Relaxed point defects in AgAl5Te2Se6 (P2)

Each is one defect in a periodic cell, named by the atoms that it adds and removes. Nearby atoms may have rearranged, and its site needn't be the most stable one. Unless it was free, the lattice is the bulk crystal's, which may come from another functional.

Al in place of one Te atom (Ag4Al21Se24Te7, charge -2, atomic moments summing to 0.4 μB), loosely relaxed in r2SCAN+rVV10:
56
Lattice="0.0758 0 11.5378 0.0379 10.9516 5.7689 -11.4895 0 5.5926" pbc="T T T"
Al -2.854 0.029 2.804
Se -1.441 1.489 4.112
Se -4.273 3.913 4.282
Te -1.512 6.851 4.404
Ag -5.673 0.041 5.585
Ag 0.037 0.041 5.709
Al -2.826 2.508 5.701
Al -8.526 2.591 5.664
Al -5.718 5.262 5.708
Se -7.106 3.927 7.096
Se -9.945 1.483 7.182
Se -1.351 3.858 7.155
Te -4.31 6.888 7.183
Se -1.472 9.507 7.22
Se -4.194 1.438 7.271
Al -8.581 0.024 8.499
Al -2.846 5.214 8.577
Al 0.048 8.45 8.654
Al -8.297 5.503 9.032
Al -5.868 8.351 9
Se -7.201 1.442 9.847
Se -1.427 1.433 9.909
Se -10.016 3.847 9.945
Se -9.855 9.49 9.902
Se -4.25 3.917 10.003
Se -4.004 9.498 9.994
Te -1.445 6.845 10.143
Al -7.883 7.596 10.432
Al -6.148 5.582 10.885
Al -11.441 5.204 11.301
Ag -5.671 0.025 11.422
Al -8.576 2.529 11.432
Al -2.826 2.569 11.425
Te -4.267 6.745 12.691
Te -9.943 6.823 12.734
Se -7.086 3.931 12.752
Se -1.32 3.886 12.896
Se -7.221 9.496 12.86
Se -9.935 1.4 12.982
Se -4.162 1.477 13.025
Se -1.399 9.465 13.029
Al -5.624 8.358 14.216
Al -8.46 0.018 14.262
Al -8.488 5.176 14.251
Al -2.82 5.28 14.286
Al -2.766 10.929 14.349
Se -7.124 1.508 15.59
Se -9.833 9.472 15.617
Se -9.972 3.872 15.716
Se -4.123 9.456 15.664
Te -7.165 6.853 15.807
Ag -11.392 0.095 17.128
Al -11.366 5.299 17.129
Te -9.819 6.779 18.559
Se -7.053 9.491 18.797
Al -11.33 8.355 19.985

Al in place of one Ag atom (Ag3Al21Se24Te8, charge +2), relaxed in r2SCAN+rVV10:
56
Lattice="0.0758 0 11.5378 0.0379 10.9516 5.7689 -11.4895 0 5.5926" pbc="T T T"
Al -2.889 0.13 2.842
Se -1.452 1.516 4.146
Se -4.316 3.856 4.294
Te -1.534 6.856 4.445
Al -8.617 2.589 5.58
Ag -5.634 0.065 5.679
Al -5.749 5.254 5.665
Al -2.835 2.516 5.757
Al 0.032 5.233 5.755
Te -4.237 6.876 7.047
Se -10.08 1.351 7.052
Se -7.168 3.862 7.095
Se -1.353 3.866 7.208
Se -1.366 9.646 7.175
Se -4.18 1.473 7.375
Al -8.587 5.273 8.531
Al -2.823 5.274 8.579
Al -5.713 8.494 8.57
Se -7.242 1.479 9.759
Se -10.045 3.872 9.915
Se -4.067 9.507 9.92
Se -4.232 3.871 10.028
Se -10.022 9.617 9.965
Se -1.344 1.363 10.084
Te -7.204 6.881 10.09
Te -1.49 6.938 10.143
Ag -11.446 0.088 11.332
Ag -5.775 0.058 11.405
Al -8.589 2.512 11.379
Al -5.674 5.254 11.446
Al 0.071 5.353 11.525
Al -2.803 2.595 11.556
Te -9.899 6.851 12.678
Se -7.084 3.846 12.826
Te -4.158 6.862 12.825
Se -7.201 9.5 12.888
Se -9.977 1.508 12.985
Se -4.228 1.487 13.03
Se -1.299 3.93 12.954
Se -1.454 9.512 13.004
Al -8.521 5.244 14.25
Al -11.363 8.408 14.233
Al -8.536 0.129 14.298
Al -5.672 8.452 14.339
Al -8.536 10.89 14.283
Al -2.814 5.245 14.4
Al 0.02 8.418 14.446
Al -2.797 10.893 14.391
Se -7.119 1.493 15.638
Se -10.022 3.933 15.709
Se -9.859 9.482 15.663
Te -7.202 6.866 15.845
Se -4.114 9.478 15.782
Al -11.408 0.035 17.12
Te -9.879 6.931 18.531
Se -7.257 9.531 18.753
